Relaxed structures: Fm-3m Ar(110) on Cmc21 BaMgF4(010)

4 cells of Ar(110) on 3 of BaMgF4(010), with [1-10] along [10-1]; the film is strained by −2.8% and −3.6% in the plane and +4.5% along its normal. The learned potential PET-MAD placed the film on the substrate, for up to three pairs of terminations. DFT then relaxed up to 6 Å on each side of the interface, with the rest of the substrate held and the rest of the film rigid, and the same atoms of each slab alone.

The interface (Ar40Ba18F72Mg18), relaxed in r2SCAN+rVV10:
148
Lattice="4.1085 5.7646 0 -8.217 5.7646 0 0 0 56" pbc="T T F"
F -2.054 4.315 7.454
F 2.054 4.315 7.454
F -2.054 10.079 7.454
F -6.163 7.196 7.83
F -2.054 7.196 7.83
F 2.054 7.196 7.83
Ba -4.111 2.891 8.318
Ba -0.003 2.891 8.318
Ba -4.111 8.656 8.318
Mg -6.162 5.606 8.895
Mg -2.054 5.606 8.895
Mg 2.055 5.606 8.895
F -4.109 5.572 9.066
F 0 5.572 9.066
F -4.109 11.337 9.066
F -2.055 3.886 9.976
F 2.054 3.886 9.976
F -2.055 9.651 9.976
F -6.163 6.726 10.527
F -2.054 6.726 10.527
F 2.054 6.726 10.527
F 0.001 2.664 11.356
F -4.108 8.429 11.356
F 0.001 8.429 11.356
Mg -2.053 2.69 11.499
Mg -6.161 8.455 11.499
Mg -2.053 8.455 11.499
Ba -4.109 5.752 12.327
Ba 0 5.752 12.327
Ba -4.109 11.516 12.327
F -2.054 4.199 12.685
F 2.054 4.199 12.685
F -2.054 9.963 12.685
F -2.054 1.515 13.053
F -6.163 7.279 13.053
F -2.054 7.279 13.053
F -4.108 4.397 14.575
F 0 4.397 14.575
F -4.109 10.162 14.575
F 0 1.317 14.943
F -4.108 7.081 14.943
F 0 7.081 14.943
Ba -2.054 2.869 15.302
Ba -6.163 8.634 15.302
Ba -2.054 8.634 15.302
Mg -4.109 5.569 16.128
Mg 0 5.569 16.128
Mg -4.109 11.334 16.128
F -6.163 5.54 16.252
F -2.054 5.54 16.252
F 2.054 5.54 16.252
F -4.109 3.819 17.058
F 0 3.819 17.058
F -4.109 9.584 17.058
F 0 0.937 17.693
F -4.108 6.702 17.693
F 0 6.702 17.693
F -2.054 2.657 18.499
F -6.163 8.422 18.499
F -2.054 8.422 18.499
Mg 0 2.687 18.623
Mg -4.108 8.452 18.623
Mg 0 8.452 18.623
Ba -6.163 5.752 19.449
Ba -2.054 5.752 19.449
Ba 2.054 5.752 19.449
F -4.108 4.199 19.808
F 0 4.199 19.808
F -4.108 9.963 19.808
F 0 1.515 20.176
F -4.108 7.279 20.176
F 0 7.279 20.176
F -6.163 4.397 21.698
F -2.054 4.397 21.698
F 2.054 4.397 21.698
F -6.163 7.081 22.066
F -2.054 7.081 22.066
F 2.054 7.081 22.066
Ba 0 2.862 22.45
Ba -4.109 8.626 22.451
Ba 0 8.626 22.451
Mg -6.165 5.573 23.256
Mg -2.054 5.573 23.256
Mg 2.055 5.573 23.256
F -4.109 5.548 23.406
F 0 5.547 23.406
F -4.109 11.309 23.404
F -2.054 3.845 24.236
F 2.051 3.841 24.229
F -2.053 9.608 24.233
F -6.168 6.774 24.78
F -2.053 6.773 24.781
F 2.057 6.773 24.783
F -0.002 2.693 25.701
F -4.108 8.454 25.689
F -0.001 8.456 25.694
Mg -2.058 2.719 25.872
Mg -6.161 8.484 25.865
Mg -2.055 8.483 25.87
Ba 0 0.016 26.47
Ba -4.109 5.772 26.451
Ba -0.002 5.77 26.456
F -2.057 4.304 26.945
F 2.057 4.307 26.932
F -2.056 10.071 26.94
F -6.158 7.194 27.305
F -2.053 7.187 27.309
F 2.043 7.189 27.312
Ar -0.079 2.197 29.929
Ar -3.329 8.797 29.988
Ar -5.23 5.813 30.142
Ar 1.855 5.16 30.199
Ar 0.352 8.361 30.793
Ar -1.696 5.477 31.105
Ar -5.793 8.353 32.727
Ar -3.74 11.247 32.727
Ar -1.178 2.901 33.744
Ar -2.214 8.044 33.696
Ar -4.335 5.194 33.797
Ar 1.031 5.682 34.021
Ar -1.76 5.508 36.25
Ar -5.868 8.39 36.25
Ar 0.294 8.39 36.25
Ar -3.814 11.273 36.25
Ar -0.733 2.626 38.162
Ar -4.841 5.508 38.162
Ar 1.322 5.508 38.162
Ar -2.787 8.39 38.162
Ar -1.76 5.508 40.074
Ar -5.868 8.39 40.074
Ar 0.294 8.39 40.074
Ar -3.814 11.273 40.074
Ar -0.733 2.626 41.986
Ar -4.841 5.508 41.986
Ar 1.322 5.508 41.986
Ar -2.787 8.39 41.986
Ar -1.776 5.5 44.103
Ar -5.885 8.382 44.103
Ar 0.278 8.382 44.103
Ar -3.83 11.264 44.103
Ar -0.745 2.635 46.086
Ar -4.853 5.517 46.086
Ar 1.31 5.517 46.086
Ar -2.799 8.399 46.086
Ar -1.772 5.53 48.128
Ar -5.88 8.412 48.128
Ar 0.282 8.412 48.128
Ar -3.826 11.294 48.128

The strained slab of Fm-3m Ar(110) alone (Ar40), relaxed in r2SCAN+rVV10:
40
Lattice="4.1085 5.7646 0 -8.217 5.7646 0 0 0 32" pbc="T T F"
Ar -0.165 2.22 6.929
Ar 1.876 5.109 6.929
Ar -5.324 5.853 6.936
Ar -3.263 8.731 6.937
Ar -1.725 5.462 7.86
Ar 0.336 8.34 7.859
Ar -5.814 8.366 9.64
Ar -3.767 11.25 9.639
Ar -1.199 2.958 10.547
Ar -4.282 5.119 10.544
Ar 0.852 5.834 10.544
Ar -2.229 8.003 10.544
Ar -1.71 5.488 13.193
Ar -5.818 8.37 13.193
Ar 0.345 8.37 13.193
Ar -3.764 11.253 13.193
Ar -0.682 2.606 15.105
Ar -4.791 5.488 15.105
Ar 1.372 5.488 15.105
Ar -2.737 8.37 15.105
Ar -1.71 5.488 17.017
Ar -5.818 8.37 17.017
Ar 0.345 8.37 17.017
Ar -3.764 11.253 17.017
Ar -0.682 2.606 18.929
Ar -4.791 5.488 18.929
Ar 1.372 5.488 18.929
Ar -2.737 8.37 18.929
Ar -1.726 5.48 21.045
Ar -5.834 8.362 21.045
Ar 0.328 8.362 21.045
Ar -3.78 11.244 21.045
Ar -0.694 2.615 23.028
Ar -4.803 5.497 23.028
Ar 1.36 5.497 23.028
Ar -2.749 8.38 23.028
Ar -1.722 5.51 25.071
Ar -5.83 8.392 25.071
Ar 0.332 8.392 25.071
Ar -3.776 11.274 25.071
